Relaxed structures: P41212 TeO2(110) on I-42d CuInS2(101)

2 cells of TeO2(110) on 3 of CuInS2(101), with [1-10] along [11-1]; the film is strained by +0.4% and −0.9% in the plane and +0.1% along its normal. The learned potential PET-MAD placed the film on the substrate, for up to three pairs of terminations. DFT then relaxed up to 6 Å on each side of the interface, with the rest of the substrate held and the rest of the film rigid, and the same atoms of each slab alone.

The interface (30 Cu, 30 In, 96 O, 60 S and 48 Te atoms), relaxed in r2SCAN+rVV10:
264
Lattice="-2.7485 6.1944 0 -13.7427 -6.1944 0 0 0 60.48" pbc="T T F"
S -12.278 -4.136 7.041
S -9.529 2.058 7.041
S -4.032 2.058 7.041
Cu -13.749 -5.532 7.678
Cu -11 0.662 7.678
Cu -5.503 0.662 7.678
Cu -13.433 -2.775 8.329
Cu -7.936 -2.775 8.329
Cu -5.187 3.42 8.329
S -12.501 -0.626 8.509
S -7.004 -0.626 8.509
S -1.507 -0.626 8.509
In -11.098 -4.754 9.089
In -8.35 1.441 9.089
In -2.853 1.441 9.089
S -15.016 -2.957 9.873
S -9.519 -2.957 9.873
S -6.77 3.237 9.873
In -10.993 -1.04 10.458
In -5.496 -1.04 10.458
In -2.747 5.154 10.458
S -12.349 -5.336 11.197
S -9.6 0.859 11.197
S -4.103 0.859 11.197
Cu -13.73 -3.565 11.68
Cu -8.233 -3.566 11.68
Cu -5.484 2.629 11.68
S -12.528 -1.709 12.291
S -7.031 -1.709 12.291
S -4.282 4.486 12.291
Cu -13.743 0.145 12.907
Cu -8.246 0.145 12.907
Cu -2.749 0.145 12.907
S -9.62 -4.267 13.38
S -6.871 1.927 13.38
S -1.374 1.927 13.38
In -10.994 -2.343 14.139
In -5.497 -2.343 14.139
In -2.749 3.852 14.139
S -14.957 -0.489 14.754
S -9.46 -0.489 14.754
S -3.963 -0.489 14.754
In -13.743 -4.83 15.37
In -10.994 1.364 15.37
In -5.497 1.364 15.37
S -12.368 -2.906 16.129
S -6.871 -2.906 16.129
S -4.123 3.289 16.129
Cu -13.743 -1.123 16.602
Cu -8.246 -1.123 16.602
Cu -2.748 -1.123 16.602
S -12.528 0.73 17.218
S -7.031 0.73 17.218
S -1.534 0.73 17.218
Cu -10.994 -3.611 17.833
Cu -8.246 2.584 17.833
Cu -2.749 2.584 17.833
S -15.117 -1.828 18.306
S -9.62 -1.828 18.306
S -4.123 -1.828 18.306
In -13.743 -6.098 19.065
In -10.994 0.097 19.065
In -5.497 0.096 19.065
S -12.209 -4.244 19.681
S -9.46 1.95 19.681
S -3.963 1.95 19.681
In -13.743 -2.391 20.297
In -8.246 -2.391 20.297
In -5.497 3.803 20.297
S -12.368 -0.467 21.055
S -6.871 -0.467 21.055
S -1.374 -0.467 21.055
Cu -10.994 -4.878 21.528
Cu -8.246 1.316 21.528
Cu -2.749 1.316 21.528
S -9.78 -3.025 22.144
S -7.031 3.17 22.144
S -1.534 3.17 22.144
Cu -10.994 -1.171 22.76
Cu -5.497 -1.171 22.76
Cu -2.749 5.023 22.76
S -15.117 0.611 23.232
S -9.62 0.611 23.232
S -4.123 0.611 23.232
In -13.743 -3.659 23.991
In -8.246 -3.659 23.991
In -5.497 2.536 23.991
S -12.209 -1.805 24.607
S -6.712 -1.805 24.607
S -3.963 4.389 24.607
In -13.743 0.048 25.223
In -8.246 0.048 25.223
In -2.749 0.048 25.223
S -9.647 -4.216 25.98
S -6.872 1.975 25.975
S -1.365 1.971 25.983
Cu -11.018 -2.431 26.474
Cu -5.513 -2.434 26.518
Cu -2.727 3.759 26.45
S -15.307 -0.552 27.065
S -9.788 -0.571 27.062
S -4.25 -0.586 27.08
Cu -13.734 -4.868 27.73
Cu -5.472 1.303 27.688
Cu -11.189 1.124 27.76
S -9.818 3.003 28.056
S -12.371 -3.077 28.207
S -4.095 3.068 28.166
In -8.268 -1.144 28.94
In -2.591 -1.091 28.91
In -13.868 -1.214 28.973
In -7.726 2.701 29.215
S -6.61 0.579 29.536
S -1.191 0.75 29.595
S -12.287 0.562 29.683
In -10.719 -3.514 30.035
In -2.913 2.382 30.266
S -6.71 4.242 30.746
S -15.273 -1.873 30.922
S -9.389 -1.72 30.979
O -11.954 -3.571 31.74
O -4.083 1.344 31.691
O -6.508 -0.417 32.624
Te -5.724 1.36 32.564
Te -13.502 -5.498 32.727
Te -6.508 -2.369 32.659
Te -12.856 -2.225 32.684
O -13.969 -3.646 33.333
O -7.779 3.521 33.743
O -1.126 -0.029 33.763
O -14.787 0.336 33.819
O -7.861 -2.663 33.883
O -5.099 1.006 34.317
O -11.937 -2.3 34.351
O -9.84 -0.242 34.603
O -2.917 2.882 34.639
O -12.487 0.334 35.255
O -5.539 3.555 35.29
O -9.878 -2.914 35.704
Te -10.995 -1.136 35.681
O -3.061 0.185 35.686
Te -4.084 1.997 35.721
Te -1.263 -0.351 35.841
Te -8.083 -3.392 35.895
Te -14.171 0.906 35.861
Te -7.261 4.038 35.86
Te -14.593 -2.79 36.026
Te -7.694 0.281 36.022
O -14.203 -4.865 36.168
O -8.075 2.368 36.239
O -7.29 -1.754 36.4
O -15.002 -0.717 36.368
O -13.126 -2.655 37.235
O -9.137 0.125 37.229
O -6.223 0.502 37.202
O -2.284 3.161 37.24
O -13.525 0.881 37.85
O -6.669 3.978 37.843
O -8.486 -3.518 37.954
O -1.643 -0.392 37.96
O -10.941 -2.71 38.906
O -11.198 0.086 38.91
O -4.07 0.387 38.906
O -4.326 3.183 38.91
Te -12.443 1.783 39.113
Te -5.571 4.88 39.113
Te -12.739 -2.201 39.255
Te -9.396 -0.421 39.257
Te -5.868 0.896 39.255
Te -2.524 2.676 39.257
Te -15.88 0.238 39.429
Te -9.008 3.335 39.429
O -13.499 -3.877 39.684
O -15.515 -1.842 39.697
O -6.628 -0.78 39.684
O -8.644 1.256 39.697
O -7.746 -2.978 40.6
O -0.875 0.119 40.6
O -14.392 0.376 40.598
O -7.521 3.473 40.598
O -12.219 -2.214 41.305
O -9.912 -0.416 41.305
O -5.348 0.883 41.305
O -3.041 2.681 41.305
O -9.823 -3.011 42.291
O -2.952 0.086 42.291
O -12.315 0.387 42.287
O -5.444 3.485 42.287
Te -11.068 -1.315 42.494
Te -4.197 1.782 42.494
Te -8.021 -3.518 42.638
Te -1.15 -0.421 42.638
Te -14.113 0.896 42.637
Te -7.242 3.993 42.637
Te -14.505 -2.86 42.811
Te -7.634 0.238 42.811
O -14.141 -4.939 43.078
O -7.27 -1.842 43.078
O -14.873 -0.78 43.066
O -8.002 2.317 43.066
O -13.018 -2.721 43.98
O -9.121 0.119 43.981
O -6.147 0.376 43.98
O -2.249 3.216 43.981
O -8.538 -3.513 44.687
O -1.667 -0.416 44.687
O -13.594 0.883 44.687
O -6.722 3.98 44.687
O -10.941 -2.71 45.669
O -11.198 0.086 45.673
O -4.07 0.387 45.669
O -4.326 3.183 45.673
Te -12.443 1.783 45.876
Te -5.571 4.88 45.876
Te -12.739 -2.201 46.018
Te -9.396 -0.421 46.02
Te -5.868 0.896 46.018
Te -2.524 2.676 46.02
Te -15.88 0.238 46.192
Te -9.008 3.335 46.192
O -13.499 -3.877 46.447
O -6.628 -0.78 46.447
O -15.515 -1.842 46.46
O -8.644 1.256 46.46
O -7.705 -3.032 47.41
O -0.834 0.065 47.41
O -14.397 0.471 47.355
O -7.526 3.568 47.355
O -12.239 -2.272 48.058
O -9.944 -0.483 48.055
O -5.367 0.825 48.058
O -3.072 2.614 48.055
O -9.835 -3.109 49.011
O -2.963 -0.012 49.011
O -12.313 0.299 49.08
O -5.441 3.397 49.08
Te -11.074 -1.406 49.289
Te -4.202 1.691 49.289
Te -8.025 -3.568 49.422
Te -1.154 -0.47 49.422
Te -14.322 -2.911 49.535
Te -7.451 0.187 49.535
Te -14.109 0.788 49.458
Te -7.237 3.885 49.458
O -14.915 -0.897 49.661
O -8.044 2.2 49.661
O -14.15 -5.025 49.953
O -7.279 -1.927 49.953
O -12.911 -2.669 50.675
O -6.04 0.428 50.675
O -8.984 0.09 50.808
O -2.112 3.187 50.808
O -8.703 -3.653 51.501
O -1.831 -0.555 51.501
O -13.626 0.644 51.545
O -6.755 3.742 51.545
O -11.095 -0.288 52.415
O -4.223 2.809 52.415
Te -12.247 1.282 52.614
Te -5.375 4.379 52.614
Te -9.13 -0.187 52.71
Te -2.259 2.911 52.71
O -9.099 1.465 53.426
O -2.227 4.562 53.426

The strained slab of P41212 TeO2(110) alone (96 O and 48 Te atoms), relaxed in r2SCAN+rVV10:
144
Lattice="-2.7485 6.1944 0 -13.7427 -6.1944 0 0 0 34.56" pbc="T T F"
O -11.152 -3.158 6.482
O -4.285 -0.058 6.478
Te -12.432 -2.17 7.239
Te -5.563 0.93 7.239
Te -13.373 -5.505 7.32
Te -6.502 -2.405 7.32
O -13.75 -3.6 7.533
O -6.88 -0.501 7.535
O -7.874 -3.008 8.392
O -1.004 0.089 8.392
O -14.643 0.433 8.394
O -7.771 3.534 8.393
O -12.079 -2.251 9.123
O -5.207 0.847 9.121
O -9.853 -0.34 9.225
O -2.981 2.758 9.224
O -12.399 0.376 9.988
O -5.527 3.474 9.987
O -9.887 -2.985 10.284
O -3.017 0.113 10.283
Te -10.973 -1.185 10.38
Te -4.101 1.914 10.379
Te -8.094 -3.483 10.484
Te -1.224 -0.386 10.484
Te -14.122 0.898 10.51
Te -7.25 3.996 10.51
Te -14.562 -2.844 10.639
Te -7.691 0.253 10.639
O -14.171 -4.912 10.871
O -7.3 -1.814 10.872
O -14.941 -0.764 10.903
O -8.069 2.333 10.902
O -13.108 -2.674 11.851
O -9.127 0.06 11.859
O -6.236 0.423 11.85
O -2.256 3.157 11.859
O -13.55 0.842 12.509
O -6.679 3.939 12.509
O -8.502 -3.541 12.567
O -1.631 -0.444 12.567
O -10.933 -2.739 13.535
O -11.19 0.057 13.539
O -4.061 0.358 13.535
O -4.318 3.154 13.539
Te -12.434 1.754 13.742
Te -5.563 4.851 13.742
Te -12.731 -2.23 13.884
Te -9.388 -0.45 13.886
Te -5.86 0.867 13.884
Te -2.516 2.647 13.886
Te -15.872 0.209 14.058
Te -9 3.306 14.058
O -13.491 -3.906 14.314
O -15.507 -1.871 14.326
O -6.62 -0.809 14.314
O -8.636 1.227 14.326
O -7.738 -3.007 15.229
O -0.867 0.09 15.229
O -14.384 0.347 15.227
O -7.513 3.444 15.227
O -12.211 -2.243 15.934
O -9.904 -0.445 15.935
O -5.34 0.854 15.934
O -3.033 2.652 15.935
O -9.815 -3.04 16.921
O -2.944 0.057 16.921
O -12.307 0.358 16.917
O -5.436 3.455 16.917
Te -11.06 -1.344 17.124
Te -4.189 1.754 17.124
Te -8.013 -3.547 17.268
Te -1.142 -0.45 17.268
Te -14.105 0.867 17.266
Te -7.234 3.964 17.266
Te -14.497 -2.889 17.44
Te -7.626 0.209 17.44
O -14.133 -4.968 17.708
O -7.262 -1.871 17.708
O -14.865 -0.809 17.695
O -7.994 2.288 17.695
O -13.01 -2.75 18.609
O -9.113 0.09 18.611
O -6.139 0.347 18.609
O -2.241 3.187 18.611
O -8.53 -3.542 19.316
O -1.659 -0.445 19.316
O -13.586 0.854 19.316
O -6.714 3.951 19.316
O -10.933 -2.739 20.299
O -11.19 0.057 20.303
O -4.061 0.358 20.299
O -4.318 3.154 20.303
Te -12.434 1.754 20.506
Te -5.563 4.851 20.506
Te -12.731 -2.23 20.648
Te -9.388 -0.45 20.65
Te -5.86 0.867 20.648
Te -2.516 2.647 20.65
Te -15.872 0.209 20.822
Te -9 3.306 20.822
O -13.491 -3.906 21.077
O -15.507 -1.871 21.09
O -6.62 -0.809 21.077
O -8.636 1.227 21.09
O -7.697 -3.061 22.039
O -0.826 0.036 22.039
O -14.389 0.442 21.984
O -7.518 3.539 21.984
O -12.231 -2.301 22.688
O -9.936 -0.512 22.685
O -5.359 0.796 22.688
O -3.064 2.585 22.685
O -9.827 -3.138 23.64
O -2.955 -0.041 23.64
O -12.305 0.27 23.709
O -5.433 3.367 23.709
Te -11.066 -1.435 23.918
Te -4.194 1.662 23.918
Te -8.017 -3.597 24.052
Te -1.145 -0.499 24.052
Te -14.101 0.758 24.087
Te -7.229 3.856 24.087
Te -14.314 -2.94 24.164
Te -7.443 0.158 24.164
O -14.907 -0.926 24.291
O -8.036 2.171 24.291
O -14.142 -5.054 24.583
O -7.271 -1.956 24.583
O -12.903 -2.698 25.305
O -6.031 0.399 25.305
O -8.975 0.061 25.437
O -2.104 3.158 25.437
O -8.695 -3.682 26.131
O -1.823 -0.585 26.131
O -13.618 0.616 26.174
O -6.747 3.713 26.174
O -11.087 -0.317 27.045
O -4.215 2.78 27.045
Te -12.238 1.253 27.244
Te -5.367 4.35 27.244
Te -9.122 -0.216 27.34
Te -2.251 2.882 27.34
O -9.091 1.436 28.056
O -2.219 4.533 28.056

The interface (30 Cu, 30 In, 96 O, 60 S and 48 Te atoms), relaxed in r2SCAN+rVV10:
264
Lattice="-2.7485 6.1944 0 -13.7427 -6.1944 0 0 0 60.48" pbc="T T F"
S -12.278 -4.136 7.221
S -9.529 2.058 7.221
S -4.032 2.058 7.221
Cu -13.749 -5.532 7.857
Cu -11 0.662 7.857
Cu -5.503 0.662 7.857
Cu -13.433 -2.775 8.508
Cu -7.936 -2.775 8.508
Cu -5.187 3.42 8.508
S -12.501 -0.626 8.688
S -7.004 -0.626 8.688
S -1.507 -0.626 8.688
In -11.098 -4.754 9.268
In -8.35 1.441 9.268
In -2.853 1.441 9.268
S -15.016 -2.957 10.052
S -9.519 -2.957 10.052
S -6.77 3.237 10.052
In -10.993 -1.04 10.637
In -5.496 -1.04 10.637
In -2.747 5.154 10.637
S -12.349 -5.336 11.376
S -9.6 0.859 11.376
S -4.103 0.859 11.376
Cu -13.73 -3.565 11.859
Cu -8.233 -3.566 11.859
Cu -5.484 2.629 11.859
S -12.528 -1.709 12.47
S -7.031 -1.709 12.47
S -4.282 4.486 12.47
Cu -13.743 0.145 13.086
Cu -8.246 0.145 13.086
Cu -2.749 0.145 13.086
S -9.62 -4.267 13.559
S -6.871 1.927 13.559
S -1.374 1.927 13.559
In -10.994 -2.343 14.318
In -5.497 -2.343 14.318
In -2.749 3.852 14.318
S -14.957 -0.489 14.933
S -9.46 -0.489 14.933
S -3.963 -0.489 14.933
In -13.743 -4.83 15.549
In -10.994 1.364 15.549
In -5.497 1.364 15.549
S -12.368 -2.906 16.308
S -6.871 -2.906 16.308
S -4.123 3.289 16.308
Cu -13.743 -1.123 16.781
Cu -8.246 -1.123 16.781
Cu -2.748 -1.123 16.781
S -12.528 0.73 17.397
S -7.031 0.73 17.397
S -1.534 0.73 17.397
Cu -10.994 -3.611 18.012
Cu -8.246 2.584 18.012
Cu -2.749 2.584 18.012
S -15.117 -1.828 18.485
S -9.62 -1.828 18.485
S -4.123 -1.828 18.485
In -13.743 -6.098 19.244
In -10.994 0.097 19.244
In -5.497 0.096 19.244
S -12.209 -4.244 19.86
S -9.46 1.95 19.86
S -3.963 1.95 19.86
In -13.743 -2.391 20.476
In -8.246 -2.391 20.476
In -5.497 3.803 20.476
S -12.368 -0.467 21.234
S -6.871 -0.467 21.234
S -1.374 -0.467 21.234
Cu -10.994 -4.878 21.707
Cu -8.246 1.316 21.707
Cu -2.749 1.316 21.707
S -9.78 -3.025 22.323
S -7.031 3.17 22.323
S -1.534 3.17 22.323
Cu -10.994 -1.171 22.939
Cu -5.497 -1.171 22.939
Cu -2.749 5.023 22.939
S -15.117 0.611 23.412
S -9.62 0.611 23.412
S -4.123 0.611 23.412
In -13.743 -3.659 24.17
In -8.246 -3.659 24.17
In -5.497 2.536 24.17
S -12.209 -1.805 24.786
S -6.712 -1.805 24.786
S -3.963 4.389 24.786
In -13.743 0.048 25.402
In -8.246 0.048 25.402
In -2.749 0.048 25.402
S -1.403 1.99 26.143
S -9.598 -4.236 26.185
S -6.874 1.967 26.169
Cu -5.487 -2.433 26.647
Cu -2.763 3.779 26.644
Cu -11.002 -2.452 26.667
S -4.316 -0.545 27.239
S -15.257 -0.583 27.261
S -9.757 -0.597 27.252
Cu -13.883 -5.046 27.862
Cu -10.99 1.265 27.941
Cu -5.534 1.292 27.948
S -12.533 -3.185 28.234
S -4.214 3.158 28.295
S -9.557 3.013 28.395
In -8.058 -1.115 28.994
In -13.779 -1.189 29.176
In -2.877 -1.162 29.187
In -10.569 -3.633 29.531
S -1.332 0.688 29.742
S -12.095 0.52 29.82
S -6.619 0.632 29.874
In -2.68 2.724 30.171
In -8.081 2.52 30.381
S -9.545 -1.898 30.84
S -14.989 -1.771 31.163
S -4.146 -1.74 31.184
O -4.121 2.277 31.611
O -9.472 2.055 32.072
Te -10.065 0.382 32.712
Te -7.224 -1.745 32.827
Te -13.933 -5.428 32.918
O -1.761 1.933 33.032
O -8.251 -0.048 33.166
Te -3.668 1.44 33.193
O -12.607 -4.557 33.922
O -8.364 -2.666 33.962
O -5.769 -1.523 33.989
O -0.906 -0.317 34.24
O -3.897 3.039 34.262
O -10.518 0.668 34.572
O -12.869 -1.259 34.682
O -5.913 1.39 34.773
O -6.157 4.144 35.44
O -12.954 1.42 35.453
O -3.333 0.809 35.607
O -10.415 -1.941 35.655
Te -11.788 -0.333 35.807
Te -4.982 2.577 35.828
Te -11.984 -4.331 35.923
Te -8.693 -2.593 36.046
Te -5.118 -1.316 35.951
Te -14.987 -1.916 36.117
Te -8.189 1.158 36.142
O -14.573 -4.196 36.209
O -7.779 -0.921 36.248
Te -1.633 0.299 36.218
O -15.3 0.092 36.375
O -8.636 3.23 36.435
O -13.563 -1.822 37.35
O -2.68 4.019 37.331
O -9.606 0.921 37.371
O -6.733 1.386 37.355
O -11.356 -4.343 38.035
O -4.439 -1.268 38.023
O -9.111 -2.462 38.122
O -2.243 0.685 38.163
O -11.503 -1.745 39.067
O -11.76 1.05 39.064
O -4.632 1.352 39.067
O -4.889 4.148 39.064
Te -10.258 -3.442 39.27
Te -3.387 -0.345 39.27
Te -13.305 -1.239 39.414
Te -9.962 0.542 39.413
Te -6.434 1.859 39.414
Te -3.09 3.639 39.413
Te -13.692 -4.994 39.587
Te -6.821 -1.897 39.587
O -16.073 -0.879 39.842
O -9.201 2.218 39.842
O -14.057 -2.915 39.855
O -7.185 0.182 39.855
O -12.206 -4.875 40.758
O -8.309 -2.035 40.756
O -5.335 -1.778 40.758
O -1.437 1.062 40.756
O -12.788 -1.243 41.463
O -10.481 0.555 41.463
O -5.917 1.854 41.463
O -3.61 3.652 41.463
O -10.386 -2.047 42.445
O -3.514 1.051 42.445
O -12.878 1.352 42.449
O -6.006 4.449 42.449
Te -11.633 -0.345 42.652
Te -4.761 2.753 42.652
Te -11.931 -4.336 42.796
Te -8.588 -2.555 42.795
Te -5.06 -1.238 42.796
Te -1.716 0.542 42.795
Te -15.067 -1.897 42.968
Te -8.195 1.2 42.968
O -14.699 -3.976 43.224
O -7.827 -0.879 43.224
O -15.431 0.182 43.236
O -8.56 3.28 43.236
O -13.58 -1.778 44.139
O -9.683 1.062 44.137
O -6.709 1.319 44.139
O -2.811 4.159 44.137
O -11.414 -4.34 44.845
O -9.107 -2.542 44.844
O -4.543 -1.243 44.845
O -2.236 0.555 44.844
O -11.503 -1.745 45.831
O -11.76 1.05 45.827
O -4.632 1.352 45.831
O -4.889 4.148 45.827
Te -10.258 -3.442 46.034
Te -3.387 -0.345 46.034
Te -13.305 -1.239 46.178
Te -9.962 0.542 46.176
Te -6.434 1.859 46.178
Te -3.09 3.639 46.176
Te -13.692 -4.994 46.35
Te -6.821 -1.897 46.35
O -14.057 -2.915 46.618
O -16.073 -0.879 46.605
O -7.185 0.182 46.618
O -9.201 2.218 46.605
O -12.167 -4.806 47.463
O -5.295 -1.709 47.463
O -8.225 -2.075 47.605
O -1.354 1.023 47.605
O -12.79 -1.152 48.207
O -10.504 0.649 48.235
O -5.918 1.946 48.207
O -3.632 3.746 48.235
O -10.417 -1.987 49.119
O -3.545 1.111 49.119
O -12.971 1.389 49.393
O -6.1 4.486 49.393
Te -12.063 -4.367 49.536
Te -5.192 -1.27 49.536
Te -11.62 -0.313 49.453
Te -4.749 2.784 49.453
Te -8.678 -2.565 49.653
Te -15.273 -1.952 49.718
Te -1.806 0.532 49.653
Te -8.402 1.145 49.718
O -15.593 0.136 49.833
O -8.721 3.233 49.833
O -7.923 -0.904 50.141
O -1.051 2.193 50.141
O -9.801 1.014 50.873
O -2.93 4.111 50.873
O -13.668 -1.644 50.969
O -6.797 1.454 50.969
O -11.998 -4.294 51.66
O -9.498 -2.739 51.666
O -5.126 -1.197 51.66
O -2.627 0.358 51.666
O -12.545 0.556 52.505
O -5.673 3.653 52.505
Te -10.645 -3.671 52.784
Te -13.477 -1.062 52.778
Te -3.773 -0.574 52.784
Te -6.606 2.035 52.778
O -11.938 -2.011 53.244
O -5.067 1.086 53.244

The strained slab of P41212 TeO2(110) alone (96 O and 48 Te atoms), relaxed in r2SCAN+rVV10:
144
Lattice="-2.7485 6.1944 0 -13.7427 -6.1944 0 0 0 34.56" pbc="T T F"
O -9.708 2.08 6.873
O -2.839 5.178 6.872
Te -14.145 -5.109 7.304
Te -7.271 -2.013 7.304
Te -9.969 0.301 7.307
Te -3.099 3.398 7.307
O -15.016 -3.167 7.521
O -8.144 -0.072 7.523
O -12.704 -4.876 8.424
O -8.66 -2.552 8.417
O -5.83 -1.778 8.424
O -1.792 0.546 8.417
O -10.496 0.51 9.122
O -3.625 3.607 9.122
O -12.84 -1.345 9.161
O -5.969 1.753 9.161
O -12.999 1.325 9.956
O -6.127 4.423 9.956
O -10.509 -2.077 10.29
Te -11.822 -0.44 10.349
O -3.639 1.02 10.29
Te -4.951 2.658 10.349
Te -11.993 -4.363 10.448
Te -5.121 -1.266 10.448
Te -8.721 -2.607 10.544
Te -1.85 0.491 10.544
Te -15.055 -1.883 10.63
Te -8.184 1.214 10.63
O -7.86 -0.934 10.702
O -0.989 2.163 10.702
O -15.427 0.142 10.969
O -8.555 3.239 10.969
O -13.586 -1.774 11.833
O -6.715 1.324 11.833
O -9.609 0.965 11.85
O -2.738 4.062 11.85
O -11.372 -4.309 12.481
O -4.501 -1.212 12.482
O -9.095 -2.47 12.61
O -2.224 0.628 12.61
O -11.521 -1.726 13.539
O -11.778 1.07 13.535
O -4.65 1.371 13.539
O -4.906 4.167 13.535
Te -10.276 -3.422 13.742
Te -3.405 -0.325 13.742
Te -13.323 -1.219 13.886
Te -9.979 0.561 13.884
Te -6.452 1.878 13.886
Te -3.108 3.658 13.884
Te -13.71 -4.975 14.058
Te -6.839 -1.878 14.058
O -14.075 -2.896 14.326
O -16.091 -0.86 14.313
O -7.203 0.202 14.326
O -9.219 2.237 14.313
O -12.224 -4.856 15.229
O -8.326 -2.016 15.227
O -5.352 -1.759 15.229
O -1.455 1.081 15.227
O -12.806 -1.224 15.934
O -10.499 0.574 15.934
O -5.935 1.873 15.934
O -3.628 3.672 15.934
O -10.403 -2.027 16.916
O -3.532 1.07 16.916
O -12.895 1.371 16.92
O -6.024 4.469 16.92
Te -11.65 -0.325 17.123
Te -4.779 2.772 17.123
Te -11.949 -4.316 17.267
Te -8.605 -2.536 17.266
Te -5.077 -1.219 17.267
Te -1.734 0.561 17.266
Te -15.085 -1.878 17.44
Te -8.213 1.22 17.44
O -14.716 -3.957 17.695
O -7.845 -0.86 17.695
O -15.449 0.202 17.708
O -8.577 3.299 17.708
O -13.598 -1.759 18.61
O -9.7 1.081 18.609
O -6.727 1.338 18.61
O -2.829 4.178 18.609
O -11.432 -4.321 19.316
O -9.125 -2.523 19.316
O -4.561 -1.224 19.316
O -2.254 0.574 19.316
O -11.521 -1.726 20.302
O -11.778 1.07 20.298
O -4.65 1.371 20.302
O -4.906 4.167 20.298
Te -10.276 -3.422 20.505
Te -3.405 -0.325 20.505
Te -13.323 -1.219 20.649
Te -9.979 0.561 20.647
Te -6.452 1.878 20.649
Te -3.108 3.658 20.647
Te -13.71 -4.975 20.821
Te -6.839 -1.878 20.821
O -14.075 -2.896 21.089
O -16.091 -0.86 21.076
O -7.203 0.202 21.089
O -9.219 2.237 21.076
O -12.185 -4.787 21.934
O -5.313 -1.689 21.934
O -8.243 -2.055 22.076
O -1.372 1.042 22.076
O -12.808 -1.132 22.678
O -10.521 0.668 22.706
O -5.936 1.965 22.678
O -3.65 3.765 22.706
O -10.435 -1.967 23.59
O -3.563 1.13 23.59
Te -11.638 -0.294 23.924
O -12.989 1.408 23.865
Te -4.767 2.803 23.924
O -6.118 4.505 23.865
Te -12.081 -4.348 24.007
Te -5.21 -1.251 24.007
Te -8.695 -2.546 24.125
Te -1.824 0.552 24.125
Te -15.291 -1.933 24.189
Te -8.42 1.164 24.189
O -15.611 0.155 24.305
O -8.739 3.252 24.305
O -7.94 -0.885 24.612
O -1.069 2.212 24.612
O -9.819 1.033 25.344
O -2.947 4.13 25.344
O -13.686 -1.624 25.44
O -6.814 1.473 25.44
O -12.015 -4.275 26.132
O -9.516 -2.719 26.138
O -5.144 -1.177 26.132
O -2.645 0.378 26.138
O -12.563 0.576 26.977
O -5.691 3.673 26.977
Te -13.495 -1.043 27.249
Te -6.624 2.054 27.249
Te -10.662 -3.652 27.255
Te -3.791 -0.555 27.255
O -11.956 -1.992 27.715
O -5.085 1.106 27.715
